Relaxed structures from a DFT study of the Σ19 (532)[-111] symmetric tilt grain boundary in CsCl-type IrAl

They can include metastable forms and reference structures, such as a clean host or a free molecule. Learned potentials proposed many of the starting structures, and made any amorphous part.

One form of the boundary (50 Al and 50 Ir atoms), relaxed in r2SCAN:
100
Lattice="5.1851 0 0 1.7284 10.6543 0 0 0 24.9682" pbc="T T T"
Ir 6.039 7.637 0.545
Al 3.469 7.641 0.559
Ir 0.846 3.429 0.903
Al 3.424 3.415 0.908
Ir 2.618 9.849 1.462
Al 5.198 9.844 1.519
Ir 2.556 5.704 1.954
Al 5.167 5.707 1.983
Ir 2.57 1.432 2.291
Al 5.136 1.424 2.312
Ir 4.303 7.908 3.035
Al 1.742 7.91 3.067
Al 1.678 3.713 3.303
Ir 4.266 3.738 3.252
Ir 6.044 10.104 3.882
Al 3.462 10.088 4.235
Al 3.438 5.948 4.491
Ir 6.025 5.953 4.465
Ir 0.835 1.717 4.566
Al 3.41 1.653 4.62
Ir 2.582 3.843 5.622
Al 5.177 3.853 5.633
Ir 2.559 8.13 5.63
Al 5.152 8.237 5.646
Al 1.729 1.562 6.821
Ir 4.29 1.828 6.878
Ir 4.268 5.84 7.014
Al 1.677 5.874 6.997
Al 1.642 10.006 7.295
Ir 4.257 9.882 7.592
Ir 2.577 3.606 8.294
Al 5.184 3.656 8.254
Ir 2.593 7.773 8.53
Al 5.207 7.758 8.487
Al 3.392 1.277 9.108
Ir 0.82 1.327 9.161
Al 3.457 5.587 9.536
Ir 6.045 5.58 9.578
Al 3.453 9.742 9.972
Ir 6.053 9.74 10
Al 1.696 3.297 10.601
Ir 4.3 3.309 10.637
Al 1.748 7.525 10.954
Ir 4.327 7.514 10.989
Ir 2.574 1.055 11.531
Al 5.159 1.06 11.545
Ir 2.597 5.27 12.017
Al 5.19 5.265 11.999
Ir 2.597 9.484 12.419
Al 5.206 9.486 12.411
Ir 0.875 3.018 13.029
Al 3.445 3.014 13.043
Al 3.489 7.239 13.392
Ir 6.068 7.226 13.387
Ir 4.295 0.806 13.947
Al 1.716 0.81 14.003
Ir 4.357 4.951 14.438
Al 1.747 4.948 14.468
Al 1.778 9.23 14.796
Ir 4.344 9.222 14.775
Ir 2.611 2.746 15.519
Al 5.172 2.744 15.551
Ir 2.647 6.916 15.737
Al 5.236 6.941 15.787
Ir 0.869 0.55 16.366
Al 3.452 0.566 16.719
Ir 0.888 4.701 16.949
Al 3.475 4.706 16.975
Ir 6.078 8.937 17.05
Al 3.503 9.001 17.105
Al 1.761 2.417 18.13
Ir 4.354 2.525 18.114
Al 1.736 6.801 18.117
Ir 4.331 6.812 18.106
Al 5.184 9.092 19.305
Ir 2.623 8.827 19.363
Ir 2.645 4.814 19.499
Al 5.236 4.78 19.481
Al 5.272 0.648 19.779
Ir 2.656 0.772 20.076
Al 1.73 6.998 20.738
Ir 4.336 7.048 20.778
Al 1.706 2.896 20.971
Ir 4.32 2.881 21.014
Ir 6.093 9.327 21.645
Al 3.522 9.377 21.592
Al 3.456 5.068 22.02
Ir 0.868 5.075 22.062
Ir 0.861 0.914 22.484
Al 3.46 0.912 22.456
Ir 2.614 7.345 23.121
Al 5.218 7.357 23.085
Al 5.166 3.129 23.438
Ir 2.587 3.14 23.473
Al 1.754 9.594 24.029
Ir 4.339 9.599 24.015
Al 1.724 5.389 24.483
Ir 4.317 5.384 24.501
Al 1.707 1.168 24.895
Ir 4.317 1.17 24.903

One form of the boundary (52 Al and 52 Ir atoms), relaxed in r2SCAN:
104
Lattice="5.1851 0 0 1.7284 10.6543 0 0 0 25.9293" pbc="T T T"
Al 1.71 9.649 0.176
Ir 4.318 9.652 0.171
Al 1.736 5.475 0.744
Ir 4.316 5.47 0.704
Al 1.689 1.257 1.166
Ir 4.28 1.276 1.152
Al 3.451 7.694 1.703
Ir 6.06 7.688 1.664
Ir 0.836 3.541 2.182
Al 3.444 3.552 2.235
Ir 2.551 9.932 2.528
Al 5.118 9.883 2.594
Ir 2.605 5.749 3.186
Al 5.216 5.737 3.202
Ir 2.511 1.569 3.501
Al 5.095 1.606 3.516
Ir 4.288 7.857 4.076
Al 1.677 7.895 4.456
Al 1.686 3.901 4.774
Ir 4.266 3.903 4.791
Ir 6.038 10.281 4.835
Al 3.464 10.143 4.878
Ir 0.755 1.754 5.803
Al 3.332 1.721 5.857
Ir 2.533 6.066 6.124
Al 5.123 6.217 6.108
Al 5.065 9.974 7.027
Ir 2.488 10.102 7.128
Ir 0.774 3.939 7.317
Al 3.382 3.935 7.29
Al 3.422 7.907 7.678
Ir 6.016 7.911 7.942
Al 1.705 1.558 8.212
Ir 4.267 1.637 8.231
Al 1.73 5.76 8.743
Ir 4.28 5.775 8.804
Al 1.672 9.936 9.387
Ir 4.295 9.944 9.381
Al 5.148 3.529 9.729
Ir 2.541 3.524 9.753
Ir 2.61 7.696 10.322
Al 5.184 7.696 10.28
Ir 0.857 1.284 10.728
Al 3.456 1.287 10.686
Al 3.449 5.469 11.222
Ir 6.039 5.462 11.242
Al 3.456 9.67 11.735
Ir 6.049 9.677 11.747
Al 1.71 3.237 12.208
Ir 4.3 3.237 12.185
Al 1.742 7.413 12.713
Ir 4.347 7.412 12.725
Ir 2.595 1.003 13.136
Al 5.204 1.005 13.141
Ir 2.597 5.184 13.669
Al 5.177 5.179 13.708
Ir 2.633 9.378 14.116
Al 5.225 9.398 14.131
Ir 0.853 2.967 14.629
Al 3.462 2.961 14.668
Ir 6.077 7.113 15.146
Al 3.47 7.102 15.2
Ir 4.362 0.722 15.493
Al 1.795 0.771 15.559
Al 1.698 4.917 16.167
Ir 4.308 4.906 16.151
Al 1.818 9.048 16.481
Ir 4.402 9.085 16.466
Ir 2.626 2.797 17.04
Al 5.237 2.759 17.42
Al 5.227 6.754 17.739
Ir 0.876 0.373 17.8
Al 3.45 0.512 17.843
Ir 2.648 6.751 17.755
Al 3.581 8.934 18.821
Ir 6.158 8.9 18.768
Al 1.791 4.437 19.073
Ir 4.381 4.589 19.089
Al 1.849 0.681 19.992
Ir 4.425 0.552 20.093
Al 3.531 6.719 20.255
Ir 6.139 6.716 20.282
Al 3.492 2.748 20.643
Ir 0.897 2.744 20.906
Ir 2.646 9.017 21.195
Al 5.208 9.096 21.177
Al 5.183 4.894 21.708
Ir 2.633 4.879 21.769
Ir 2.618 0.71 22.346
Al 5.241 0.718 22.351
Al 1.766 7.126 22.693
Ir 4.372 7.13 22.717
Al 1.73 2.958 23.244
Ir 4.303 2.958 23.287
Al 3.457 9.367 23.65
Ir 6.057 9.37 23.693
Ir 0.874 5.192 24.207
Al 3.465 5.186 24.186
Ir 0.864 0.978 24.712
Al 3.458 0.985 24.7
Ir 2.613 7.417 25.149
Al 5.203 7.417 25.173
Ir 2.566 3.243 25.69
Al 5.171 3.241 25.677

One form of the boundary (50 Al and 50 Ir atoms), relaxed in r2SCAN:
100
Lattice="5.1851 0 0 1.7284 10.6543 0 0 0 25.0687" pbc="T T T"
Al 1.676 9.502 0.236
Ir 4.271 9.497 0.239
Al 1.692 5.287 0.733
Ir 4.28 5.285 0.701
Al 1.636 1.08 1.146
Ir 4.229 1.09 1.156
Al 3.423 7.536 1.75
Ir 6.011 7.532 1.717
Ir 0.803 3.337 2.149
Al 3.401 3.343 2.183
Ir 2.517 9.763 2.608
Al 5.093 9.738 2.685
Ir 2.557 5.572 3.128
Al 5.155 5.575 3.15
Ir 2.479 1.378 3.517
Al 5.039 1.365 3.533
Ir 4.208 7.723 4.181
Al 1.627 7.753 4.325
Ir 4.224 3.738 4.638
Al 1.655 3.653 4.672
Ir 5.944 9.98 4.976
Al 3.362 10.008 5.054
Ir 0.72 1.518 5.796
Al 3.3 1.429 5.878
Ir 2.598 6.009 5.906
Al 5.171 6.045 5.907
Al 3.392 3.919 7.041
Ir 0.8 3.945 7.075
Al 3.492 8.108 7.257
Ir 6.086 8.125 7.289
Al 1.759 1.68 8.029
Ir 4.322 1.82 8.069
Al 1.723 5.95 8.335
Ir 4.306 5.928 8.411
Al 1.776 10.143 8.515
Ir 4.346 10.081 8.849
Ir 2.57 3.705 9.463
Al 5.18 3.708 9.454
Ir 2.619 7.897 9.805
Al 5.24 7.909 9.753
Ir 0.899 1.42 10.395
Al 3.478 1.394 10.359
Al 3.47 5.676 10.815
Ir 6.063 5.67 10.832
Al 3.53 9.841 11.228
Ir 6.129 9.84 11.287
Al 1.738 3.396 11.838
Ir 4.338 3.403 11.836
Ir 4.37 7.611 12.244
Al 1.781 7.617 12.252
Ir 2.642 1.157 12.774
Al 5.237 1.153 12.77
Ir 2.633 5.369 13.236
Al 5.222 5.367 13.267
Ir 2.684 9.564 13.691
Al 5.277 9.574 13.68
Ir 0.902 3.122 14.252
Al 3.491 3.119 14.284
Al 3.513 7.312 14.717
Ir 6.11 7.317 14.683
Ir 4.397 0.891 15.143
Al 1.82 0.916 15.219
Al 1.759 5.079 15.684
Ir 4.357 5.082 15.663
Al 1.874 9.289 16.067
Ir 4.434 9.276 16.051
Ir 2.705 2.931 16.715
Al 5.286 2.901 16.859
Ir 2.689 6.917 17.173
Al 5.258 7.002 17.207
Ir 0.97 0.674 17.511
Al 3.551 0.646 17.588
Ir 6.194 9.136 18.33
Al 1.743 4.609 18.442
Ir 4.315 4.645 18.44
Al 3.614 9.225 18.412
Al 3.521 6.735 19.575
Ir 6.113 6.709 19.61
Ir 0.828 2.529 19.823
Al 3.422 2.546 19.791
Ir 2.591 8.834 20.604
Al 5.155 8.974 20.564
Ir 2.607 4.726 20.945
Al 5.191 4.704 20.869
Al 5.137 0.512 21.05
Ir 2.567 0.573 21.383
Al 1.734 6.946 21.989
Ir 4.343 6.949 21.997
Al 1.674 2.746 22.287
Ir 4.295 2.757 22.339
Ir 6.014 9.234 22.93
Al 3.436 9.26 22.893
Al 3.443 4.978 23.35
Ir 0.85 4.984 23.367
Ir 0.785 0.814 23.821
Al 3.383 0.813 23.763
Ir 2.575 7.252 24.37
Al 5.175 7.258 24.372
Ir 2.544 3.043 24.778
Al 5.132 3.037 24.786

One form of the boundary (104 Al and 104 Ir atoms), relaxed in r2SCAN:
208
Lattice="10.3701 0 0 -3.4567 10.6543 0 0 0 25.9413" pbc="T T T"
Ir -0.796 7.068 0.04
Al 1.782 7.061 0.005
Ir 4.386 7.064 0.035
Al 6.964 7.062 0.013
Ir -0.867 2.929 0.545
Al 1.744 2.934 0.49
Ir 4.324 2.929 0.546
Al 6.932 2.932 0.49
Ir 0.917 9.339 1.064
Al 3.518 9.344 1.053
Ir 6.097 9.339 1.067
Al -1.669 9.351 1.067
Ir 0.904 5.143 1.467
Al 3.481 5.132 1.461
Ir 6.089 5.138 1.475
Al 8.665 5.137 1.46
Ir 0.915 0.955 2.04
Ir 6.079 0.95 2.039
Al 3.5 0.963 2.056
Al 8.697 0.959 2.051
Al 0.038 7.378 2.482
Ir 2.631 7.371 2.465
Al 5.228 7.369 2.473
Ir 7.814 7.374 2.463
Al 0.006 3.192 2.949
Ir 2.602 3.198 2.959
Al 5.193 3.182 2.966
Ir 7.781 3.203 2.969
Ir 4.34 9.601 3.442
Ir -0.839 9.622 3.459
Al 1.738 9.63 3.459
Al 6.927 9.617 3.453
Ir -0.848 5.447 3.894
Al 1.767 5.443 3.935
Ir 4.354 5.431 3.9
Al 6.956 5.425 3.954
Al 6.949 1.215 4.412
Ir 9.558 1.232 4.417
Al 1.715 1.219 4.531
Ir 4.288 1.259 4.501
Al -1.726 7.622 4.944
Ir 0.894 7.632 4.907
Al 3.478 7.628 4.946
Ir 6.064 7.601 4.9
Ir 0.861 3.569 5.313
Ir 6.083 3.506 5.391
Al 8.691 3.501 5.44
Al 3.486 3.585 5.37
Ir -2.68 9.793 5.813
Al 5.13 9.803 5.836
Ir 2.58 9.858 5.804
Al -0.068 9.743 5.854
Al 0.024 5.681 6.431
Ir 2.597 5.705 6.399
Al 5.212 5.667 6.45
Ir 7.786 5.684 6.41
Ir 7.926 1.494 6.676
Al 5.524 1.535 6.779
Al 3.004 1.561 6.901
Ir 0.616 1.593 7.003
Ir -0.918 7.777 7.341
Ir 4.265 7.782 7.346
Al 1.647 7.868 7.646
Al 6.827 7.866 7.653
Ir 4.276 3.724 7.889
Ir -0.93 3.85 7.987
Al 6.876 3.805 7.978
Al 1.643 3.874 7.971
Ir 0.832 10.364 8.03
Al -1.76 10.081 8.128
Ir 6.003 10.297 8.059
Al 3.476 10.084 8.156
Ir 2.48 1.743 9.298
Ir 7.71 1.736 9.324
Al -0.119 1.753 9.312
Al 5.092 1.754 9.329
Ir 7.738 6.022 9.333
Al -0.046 6.148 9.308
Al 5.139 6.176 9.343
Ir 2.553 6.039 9.35
Al -0.081 10.182 10.299
Al 5.11 10.176 10.315
Al 3.407 3.849 10.44
Ir -2.659 10.257 10.392
Ir 2.525 10.276 10.39
Ir 0.815 3.838 10.515
Ir 5.985 3.848 10.496
Al 8.591 3.839 10.476
Al -1.752 7.975 10.765
Al 3.423 7.992 10.798
Ir 0.822 7.996 11.099
Ir 6.016 7.987 11.1
Al 1.632 1.6 11.649
Al 6.826 1.607 11.647
Ir 4.216 1.63 11.673
Ir 9.41 1.621 11.696
Ir -0.911 5.789 11.946
Al 1.71 5.8 11.909
Ir 4.272 5.791 11.941
Al 6.898 5.795 11.908
Al 1.647 9.956 12.635
Al 6.833 9.956 12.648
Ir -0.917 9.973 12.655
Ir 4.266 9.967 12.658
Al -0.05 3.593 12.984
Ir 2.527 3.591 13.006
Al 5.132 3.594 12.975
Ir 7.709 3.586 13.011
Al -0.018 7.722 13.461
Ir 2.59 7.726 13.517
Al 5.169 7.721 13.461
Ir 7.781 7.725 13.516
Ir 0.816 1.316 14.038
Al 3.395 1.31 14.023
Ir 5.996 1.315 14.035
Al 8.582 1.303 14.037
Al -1.752 5.517 14.431
Ir 0.825 5.516 14.446
Al 3.433 5.522 14.432
Ir 6.009 5.512 14.438
Al -1.784 9.695 15.022
Ir 0.834 9.704 15.01
Al 3.413 9.691 15.026
Ir 5.999 9.699 15.011
Ir -0.9 3.28 15.434
Al 1.686 3.285 15.444
Ir 4.282 3.284 15.435
Al 6.876 3.276 15.453
Ir -0.867 7.451 15.939
Al 1.721 7.472 15.936
Ir 4.312 7.456 15.93
Al 6.907 7.462 15.919
Al -0.014 1.038 16.423
Al 5.175 1.024 16.429
Ir 7.753 1.033 16.429
Ir 2.573 1.053 16.412
Al -0.043 5.23 16.925
Ir 2.559 5.224 16.871
Al 5.147 5.212 16.905
Ir 7.761 5.208 16.864
Ir -2.645 9.423 17.388
Al -0.036 9.439 17.383
Ir 2.625 9.395 17.471
Al 5.198 9.436 17.502
Al 3.436 3.026 17.916
Ir 6.019 3.022 17.877
Al 8.639 3.032 17.915
Ir 0.85 3.054 17.871
Al 3.428 7.07 18.34
Ir 6.053 7.086 18.284
Ir 0.831 7.148 18.362
Al -1.778 7.153 18.411
Ir 4.333 0.796 18.775
Al 1.783 0.852 18.806
Al 6.982 0.912 18.825
Ir 9.593 0.861 18.783
Ir 4.317 4.949 19.369
Ir -0.872 4.97 19.38
Al 1.701 4.987 19.42
Al 6.889 4.974 19.402
Ir -1.013 9.16 19.647
Al 1.39 9.119 19.749
Al 3.91 9.094 19.871
Ir 6.297 9.061 19.974
Ir 2.649 2.872 20.316
Ir 7.831 2.877 20.312
Al 0.087 2.788 20.623
Al 5.266 2.786 20.617
Al 0.037 6.849 20.949
Al 5.27 6.781 20.942
Ir 2.638 6.93 20.859
Ir 6.082 0.29 21.001
Ir 0.91 0.357 21.029
Ir 7.844 6.804 20.957
Al 3.438 0.57 21.127
Al 8.673 0.573 21.099
Al 1.774 4.479 22.313
Al 6.96 4.506 22.279
Ir -0.824 4.632 22.303
Ir 4.361 4.616 22.321
Ir -0.796 8.918 22.295
Al 1.821 8.901 22.3
Ir 4.434 8.911 22.268
Al 7.032 8.901 22.283
Al 1.804 0.478 23.286
Al 6.994 0.472 23.269
Ir 4.389 0.379 23.36
Ir 9.573 0.397 23.363
Al -1.677 6.815 23.447
Al 3.507 6.806 23.41
Ir 0.928 6.806 23.467
Ir 6.098 6.816 23.485
Al 8.666 2.679 23.735
Al 3.491 2.663 23.768
Ir 0.897 2.668 24.071
Ir 6.092 2.658 24.07
Al 0.087 9.047 24.617
Ir 2.698 9.024 24.644
Al 5.282 9.055 24.62
Ir -2.497 9.034 24.667
Al 0.015 4.86 24.878
Ir 2.641 4.863 24.912
Al 5.203 4.855 24.88
Ir 7.825 4.865 24.917
Al 0.081 0.698 25.618
Ir 2.647 0.687 25.628
Al 5.266 0.698 25.605
Ir 7.831 0.681 25.626

The cleaved cell (50 Al and 50 Ir atoms), relaxed in r2SCAN:
100
Lattice="5.1851 0 0 1.7284 10.6543 0 0 0 37.9682" pbc="T T F"
Al 1.653 1.571 6.542
Ir 4.275 1.581 6.684
Al 1.657 9.965 7.299
Ir 4.25 10.028 7.521
Al 5.151 3.635 7.819
Ir 2.542 3.509 7.991
Al 5.189 7.749 8.227
Ir 2.581 7.869 8.431
Al 3.384 1.327 8.922
Ir 0.788 1.333 8.986
Al 3.465 5.585 9.077
Ir 6.041 5.543 9.302
Al 3.429 9.747 9.822
Ir 6.011 9.766 9.875
Al 1.714 3.32 10.317
Ir 4.315 3.318 10.368
Al 1.747 7.49 10.725
Ir 4.349 7.483 10.783
Ir 2.556 1.077 11.334
Al 5.144 1.075 11.335
Al 5.228 5.263 11.707
Ir 2.637 5.254 11.783
Ir 2.595 9.476 12.225
Al 5.19 9.472 12.21
Ir 0.882 3.024 12.796
Al 3.461 3.023 12.786
Al 3.506 7.222 13.155
Ir 6.088 7.209 13.17
Ir 4.295 0.808 13.739
Al 1.713 0.811 13.777
Al 1.775 4.948 14.214
Ir 4.387 4.944 14.214
Al 1.783 9.221 14.578
Ir 4.353 9.215 14.566
Ir 2.623 2.745 15.291
Al 5.187 2.745 15.311
Ir 2.666 6.909 15.514
Al 5.254 6.933 15.559
Ir 0.878 0.551 16.149
Al 3.464 0.562 16.461
Ir 0.91 4.693 16.726
Al 3.497 4.7 16.734
Ir 6.09 8.932 16.833
Al 3.514 8.997 16.887
Al 1.776 2.405 17.9
Ir 4.364 2.516 17.89
Al 1.753 6.792 17.886
Ir 4.348 6.801 17.881
Ir 2.629 8.819 19.142
Al 5.189 9.082 19.085
Al 5.244 4.757 19.245
Ir 2.653 4.795 19.271
Al 5.279 0.641 19.553
Ir 2.662 0.758 19.872
Al 1.728 6.983 20.501
Ir 4.339 7.035 20.546
Al 1.713 2.88 20.754
Ir 4.327 2.861 20.797
Ir 6.101 9.324 21.42
Al 3.529 9.373 21.373
Al 3.459 5.048 21.785
Ir 0.875 5.054 21.823
Ir 0.871 0.906 22.284
Al 3.473 0.905 22.262
Al 5.219 7.35 22.841
Ir 2.618 7.336 22.872
Al 5.175 3.113 23.231
Ir 2.595 3.121 23.263
Al 1.76 9.6 23.804
Ir 4.346 9.602 23.795
Al 1.721 5.365 24.234
Ir 4.322 5.36 24.24
Al 1.73 1.168 24.733
Ir 4.329 1.172 24.725
Ir 6.045 7.632 25.235
Al 3.461 7.636 25.256
Ir 0.851 3.397 25.672
Al 3.436 3.395 25.697
Ir 2.613 9.874 26.2
Al 5.208 9.877 26.275
Ir 2.558 5.663 26.627
Al 5.143 5.659 26.65
Ir 2.6 1.434 27.138
Al 5.18 1.436 27.206
Ir 4.304 7.92 27.63
Al 1.706 7.923 27.683
Al 1.684 3.683 28.106
Ir 4.27 3.701 28.051
Ir 6.024 10.15 28.667
Al 3.45 10.185 28.905
Al 3.38 5.917 29.047
Ir 5.971 5.92 28.979
Ir 0.836 1.817 29.502
Al 3.442 1.692 29.715
Ir 2.535 8.102 29.995
Al 5.148 8.236 30.172
Ir 2.513 3.962 30.416
Al 5.101 3.899 30.648
Ir 4.275 6.167 31.278
Al 1.648 6.15 31.426

The cleaved cell (50 Al and 50 Ir atoms), relaxed in r2SCAN:
100
Lattice="5.1851 0 0 1.7284 10.6543 0 0 0 37.9682" pbc="T T F"
Al 1.613 1.588 6.972
Ir 4.218 1.594 7.124
Al 1.659 5.828 7.441
Ir 4.243 5.788 7.577
Al 1.658 10.011 7.767
Ir 4.226 10.069 7.984
Al 5.148 3.599 8.239
Ir 2.508 3.578 8.369
Al 5.168 7.823 8.624
Ir 2.541 7.83 8.83
Al 3.397 1.342 9.381
Ir 0.8 1.373 9.435
Al 3.435 5.55 9.837
Ir 6.04 5.552 9.876
Al 3.44 9.765 10.279
Ir 6.041 9.76 10.325
Al 1.72 3.323 10.771
Ir 4.313 3.32 10.851
Al 1.751 7.522 11.203
Ir 4.347 7.514 11.27
Ir 2.567 1.08 11.797
Al 5.155 1.073 11.8
Ir 2.603 5.264 12.282
Al 5.193 5.263 12.262
Ir 2.604 9.491 12.706
Al 5.203 9.495 12.689
Ir 0.888 3.025 13.283
Al 3.46 3.024 13.272
Al 3.504 7.239 13.647
Ir 6.088 7.226 13.663
Ir 4.302 0.817 14.212
Al 1.723 0.817 14.257
Al 1.759 4.949 14.727
Ir 4.369 4.95 14.702
Al 1.788 9.236 15.066
Ir 4.358 9.225 15.05
Ir 2.629 2.748 15.782
Al 5.19 2.748 15.8
Ir 2.666 6.918 16.004
Al 5.252 6.94 16.05
Ir 0.884 0.556 16.627
Al 3.47 0.567 16.953
Ir 0.905 4.696 17.214
Al 3.493 4.702 17.235
Ir 6.094 8.936 17.32
Al 3.517 9.007 17.376
Al 1.778 2.405 18.39
Ir 4.369 2.519 18.385
Al 1.753 6.796 18.379
Ir 4.348 6.807 18.368
Ir 2.634 8.823 19.631
Al 5.196 9.089 19.573
Al 5.25 4.77 19.744
Ir 2.659 4.803 19.761
Al 5.285 0.644 20.05
Ir 2.669 0.765 20.36
Al 1.738 6.989 20.995
Ir 4.348 7.039 21.036
Al 1.721 2.888 21.248
Ir 4.334 2.87 21.286
Ir 6.108 9.329 21.909
Al 3.536 9.375 21.861
Ir 0.889 5.062 22.318
Al 3.474 5.058 22.287
Al 3.478 0.913 22.748
Ir 0.877 0.913 22.768
Al 5.227 7.352 23.332
Ir 2.626 7.339 23.366
Al 5.183 3.123 23.721
Ir 2.603 3.131 23.753
Al 1.763 9.599 24.292
Ir 4.351 9.606 24.279
Al 1.743 5.376 24.747
Ir 4.346 5.368 24.741
Al 1.731 1.177 25.213
Ir 4.333 1.176 25.203
Al 3.467 7.63 25.746
Ir 6.049 7.629 25.729
Ir 0.856 3.414 26.159
Al 3.441 3.409 26.178
Ir 2.617 9.874 26.682
Al 5.206 9.874 26.754
Ir 2.59 5.669 27.144
Al 5.186 5.674 27.224
Ir 2.59 1.449 27.611
Al 5.17 1.454 27.66
Ir 4.314 7.909 28.113
Al 1.713 7.91 28.153
Ir 4.273 3.714 28.53
Al 1.681 3.682 28.584
Ir 6.006 10.185 29.127
Al 3.448 10.167 29.337
Ir 5.981 5.922 29.616
Al 3.434 5.952 29.752
Ir 0.782 1.754 29.962
Al 3.393 1.698 30.188
Ir 2.526 8.144 30.409
Al 5.131 8.184 30.539
Ir 2.508 3.934 30.837
Al 5.084 3.917 30.996
